Relaxed structures: Fm-3m SrF2(111) on F-43m BeTe(111)B

4 cells of SrF2(111) on 4 of BeTe(111)B, with [01-1] along [10-1]; the film is strained by −2.2% and −2.2% in the plane and +2.1% along its normal. The learned potential PET-MAD placed the film on the substrate, for up to three pairs of terminations. DFT then relaxed up to 6 Å on each side of the interface, with the rest of the substrate held and the rest of the film rigid, and the same atoms of each slab alone.

The interface (28 Be, 48 F, 24 Sr and 28 Te atoms), relaxed in r2SCAN+rVV10:
128
Lattice="7.983 0 0 -3.9915 6.9135 0 0 0 56" pbc="T T F"
Te 0.004 0.136 7.415
Be 3.994 2.433 7.358
Te -1.877 3.388 7.413
Te 1.883 3.387 7.413
Be -2.108 5.694 7.358
Be 2.116 5.693 7.358
Te 0.005 6.91 7.473
Be -1.995 3.456 9.872
Be 2 3.457 9.871
Be -3.987 6.91 9.872
Be 0.004 6.913 9.971
Te 1.993 1.155 10.732
Te 5.999 1.155 10.733
Te 0.003 4.599 10.733
Te 3.996 4.608 10.725
Be 1.996 1.152 13.161
Be 5.987 1.152 13.161
Be 0 4.609 13.161
Be 3.991 4.609 13.161
Te 0 2.304 13.976
Te 3.991 2.304 13.976
Te -1.996 5.761 13.976
Te 1.996 5.761 13.976
Be 0 2.304 16.42
Be 3.991 2.304 16.42
Be -1.996 5.761 16.42
Be 1.996 5.761 16.42
Te 0 0 17.235
Te 3.991 0 17.235
Te -1.996 3.457 17.235
Te 1.996 3.457 17.235
Be 0 0 19.679
Be 3.991 0 19.679
Be -1.996 3.457 19.679
Be 1.996 3.457 19.679
Te 1.996 1.152 20.494
Te 5.987 1.152 20.494
Te 0 4.609 20.494
Te 3.991 4.609 20.494
Be 1.996 1.152 22.938
Be 5.987 1.152 22.938
Be 0 4.609 22.938
Be 3.991 4.609 22.938
Te 3.989 2.306 23.651
Te -0.003 2.305 23.781
Te -1.999 5.763 23.784
Te 1.994 5.763 23.781
Be 3.989 2.307 25.979
Be -0.003 2.203 26.242
Be -2.092 5.817 26.246
Be 2.082 5.816 26.242
Te 3.987 0.031 27.074
Te 2.009 3.45 27.073
Te 5.959 3.446 27.073
Te 7.975 0.005 27.183
Be 3.985 2.31 28.159
F 3.986 2.31 29.663
F -0.003 2.324 30.054
F -1.987 5.759 30.053
F 1.98 5.759 30.055
Sr -0.003 0.005 30.709
Sr -1.942 3.495 30.79
Sr 1.935 3.495 30.791
Sr -0.004 6.852 30.79
F 2.07 1.202 31.63
F 5.906 1.202 31.629
F 3.988 4.525 31.63
F -0.004 4.614 31.713
F -0.004 0.005 33.233
F -1.991 3.467 33.295
F 1.984 3.467 33.295
F -0.003 6.909 33.295
Sr 1.992 1.157 34.143
Sr 5.984 1.158 34.142
Sr 3.988 4.614 34.143
Sr -0.004 4.614 34.188
F -0.004 2.31 35.029
F 3.988 2.31 35.029
F -1.999 5.766 35.029
F 1.992 5.766 35.029
F 1.992 1.157 36.682
F 5.984 1.157 36.682
F -0.003 4.614 36.682
F 3.988 4.614 36.682
Sr -0.003 2.31 37.558
Sr 3.988 2.31 37.558
Sr -1.999 5.766 37.558
Sr 1.992 5.766 37.558
F -0.004 0.005 38.433
F 3.988 0.005 38.433
F -1.999 3.462 38.433
F 1.992 3.462 38.433
F -0.003 2.31 40.086
F 3.988 2.31 40.086
F -1.999 5.766 40.086
F 1.992 5.766 40.086
Sr -0.003 0.005 40.962
Sr 3.988 0.005 40.962
Sr -1.999 3.462 40.962
Sr 1.992 3.462 40.962
F 1.992 1.157 41.837
F 5.984 1.157 41.837
F -0.004 4.614 41.837
F 3.988 4.614 41.837
F -0.003 0.005 43.49
F 3.988 0.005 43.49
F -1.999 3.462 43.49
F 1.992 3.462 43.49
Sr 1.99 1.154 44.368
Sr 5.981 1.154 44.368
Sr -0.006 4.611 44.368
Sr 3.986 4.611 44.368
F -0.004 2.312 45.249
F 3.988 2.312 45.249
F -2 5.769 45.249
F 1.992 5.769 45.249
F 1.995 1.157 46.871
F 5.987 1.157 46.871
F 0 4.614 46.871
F 3.991 4.614 46.871
Sr 0 2.307 47.757
Sr 3.991 2.307 47.757
Sr -1.996 5.764 47.757
Sr 1.996 5.764 47.757
F -0.002 0.007 48.626
F 3.989 0.007 48.626
F -1.998 3.464 48.626
F 1.994 3.464 48.626

The strained slab of Fm-3m SrF2(111) alone (48 F and 24 Sr atoms), relaxed in r2SCAN+rVV10:
72
Lattice="7.983 0 0 -3.9915 6.9135 0 0 0 32" pbc="T T F"
F -0.001 2.312 6.633
F 3.99 2.312 6.633
F -1.997 5.769 6.633
F 1.995 5.769 6.633
Sr -0.003 0.006 7.504
Sr 3.989 0.006 7.504
Sr -1.999 3.463 7.504
Sr 1.993 3.463 7.504
F 1.994 1.157 8.39
F 5.986 1.157 8.39
F -0.001 4.614 8.39
F 3.99 4.614 8.39
F -0.002 0.008 10.01
F 3.989 0.008 10.01
F -1.998 3.465 10.01
F 1.993 3.465 10.01
Sr 1.992 1.158 10.891
Sr 5.984 1.158 10.891
Sr -0.004 4.615 10.891
Sr 3.988 4.615 10.891
F -0.004 2.31 11.77
F 3.988 2.31 11.77
F -1.999 5.767 11.77
F 1.992 5.767 11.77
F 1.992 1.158 13.423
F 5.984 1.158 13.423
F -0.003 4.615 13.423
F 3.988 4.615 13.423
Sr -0.003 2.311 14.298
Sr 3.988 2.311 14.298
Sr -1.999 5.767 14.298
Sr 1.992 5.767 14.298
F -0.003 0.006 15.174
F 3.988 0.006 15.174
F -1.999 3.463 15.174
F 1.992 3.463 15.174
F -0.003 2.311 16.827
F 3.988 2.311 16.827
F -1.999 5.767 16.827
F 1.992 5.767 16.827
Sr -0.003 0.006 17.702
Sr 3.988 0.006 17.702
Sr -1.999 3.463 17.702
Sr 1.992 3.463 17.702
F 1.992 1.158 18.577
F 5.984 1.158 18.577
F -0.004 4.615 18.577
F 3.988 4.615 18.577
F -0.003 0.006 20.231
F 3.988 0.006 20.231
F -1.999 3.463 20.231
F 1.992 3.463 20.231
Sr 1.99 1.155 21.109
Sr 5.981 1.155 21.109
Sr -0.006 4.611 21.109
Sr 3.986 4.611 21.109
F -0.004 2.313 21.989
F 3.988 2.313 21.989
F -2 5.77 21.989
F 1.992 5.77 21.989
F 1.995 1.158 23.612
F 5.987 1.158 23.612
F 0 4.615 23.612
F 3.991 4.615 23.612
Sr 0 2.308 24.497
Sr 3.991 2.308 24.497
Sr -1.996 5.765 24.497
Sr 1.996 5.765 24.497
F -0.002 0.008 25.367
F 3.99 0.008 25.367
F -1.998 3.465 25.367
F 1.994 3.465 25.367

The interface (28 Be, 48 F, 24 Sr and 28 Te atoms), relaxed in r2SCAN+rVV10:
128
Lattice="7.983 0 0 -3.9915 6.9135 0 0 0 57.6" pbc="T T F"
Te 5.963 3.17 6.533
Be 5.987 3.401 8.742
Be 1.998 3.535 9.58
Be 0.058 6.884 9.598
Be 3.943 6.885 9.595
Te 2.001 1.167 9.781
Te -0.06 4.577 9.841
Te 4.057 4.577 9.848
Te 5.992 1.202 9.91
Be 1.995 1.154 12.373
Be 5.987 1.15 12.384
Be -0.003 4.609 12.353
Be 3.993 4.609 12.356
Te 0 2.304 13.146
Te 3.991 2.304 13.146
Te -1.996 5.761 13.146
Te 1.996 5.761 13.146
Be 0 2.304 15.59
Be 3.991 2.304 15.59
Be -1.996 5.761 15.59
Be 1.996 5.761 15.59
Te 0 0 16.405
Te 3.991 0 16.405
Te -1.996 3.457 16.405
Te 1.996 3.457 16.405
Be 0 0 18.849
Be 3.991 0 18.849
Be -1.996 3.457 18.849
Be 1.996 3.457 18.849
Te 1.996 1.152 19.664
Te 5.987 1.152 19.664
Te 0 4.609 19.664
Te 3.991 4.609 19.664
Be 1.996 1.152 22.108
Be 5.987 1.152 22.108
Be 0 4.609 22.108
Be 3.991 4.609 22.108
Te 0 2.304 22.923
Te 3.991 2.304 22.923
Te -1.996 5.761 22.923
Te 1.996 5.761 22.923
Be 0 2.284 25.368
Be 3.991 2.306 25.362
Be -2.016 5.773 25.368
Be 2.014 5.772 25.369
Te 7.98 0.002 26.159
Te -1.982 3.468 26.182
Te 1.977 3.468 26.184
Te -0.003 6.897 26.181
Be 3.986 0.541 28.525
Be 2.461 3.188 28.528
Be 5.516 3.191 28.525
Be 7.979 0.002 28.58
Te 1.951 1.135 29.561
Te 6.02 1.133 29.563
Te 3.984 4.656 29.561
F 0 2.317 32.346
F -1.98 5.747 32.344
F 1.98 5.748 32.346
F 3.992 2.3 32.381
Sr 1.999 1.149 33.21
Sr 5.985 1.149 33.211
Sr 0 4.604 33.233
Sr 3.992 4.601 33.21
F 1.995 3.452 34.103
F 5.989 3.453 34.104
F 0 6.907 34.104
F 3.992 6.909 34.088
F 1.995 1.146 35.718
F 5.989 1.146 35.718
F 0.001 4.604 35.724
F 3.992 4.605 35.718
Sr 1.998 3.451 36.599
Sr 5.987 3.451 36.599
Sr 0.001 6.91 36.599
Sr 3.992 6.908 36.595
F 0.001 2.299 37.471
F 3.992 2.299 37.471
F -1.995 5.756 37.471
F 1.996 5.756 37.471
F 1.997 3.451 39.124
F 5.988 3.451 39.124
F 0.001 6.908 39.124
F 3.992 6.908 39.124
Sr 0.001 2.299 40
Sr 3.992 2.299 40
Sr -1.995 5.756 40
Sr 1.997 5.756 40
F 1.996 1.147 40.875
F 5.988 1.147 40.875
F 0.001 4.604 40.875
F 3.992 4.604 40.875
F 0.001 2.299 42.528
F 3.992 2.299 42.528
F -1.995 5.756 42.528
F 1.997 5.756 42.528
Sr 1.997 1.147 43.404
Sr 5.988 1.147 43.404
Sr 0.001 4.604 43.404
Sr 3.992 4.604 43.404
F 1.996 3.451 44.279
F 5.988 3.451 44.279
F 0.001 6.908 44.279
F 3.992 6.908 44.279
F 1.997 1.147 45.932
F 5.988 1.147 45.932
F 0.001 4.604 45.932
F 3.992 4.604 45.932
Sr 1.992 3.452 46.81
Sr 5.984 3.452 46.81
Sr -0.004 6.908 46.81
Sr 3.988 6.908 46.81
F 0.003 2.301 47.691
F 3.994 2.301 47.691
F -1.993 5.757 47.691
F 1.998 5.757 47.691
F 1.998 3.448 49.313
F 5.989 3.448 49.313
F 0.002 6.905 49.313
F 3.994 6.905 49.313
Sr 0.001 2.295 50.199
Sr 3.992 2.295 50.199
Sr -1.995 5.752 50.199
Sr 1.996 5.752 50.199
F 1.999 1.147 51.068
F 5.991 1.147 51.068
F 0.003 4.603 51.068
F 3.995 4.603 51.068
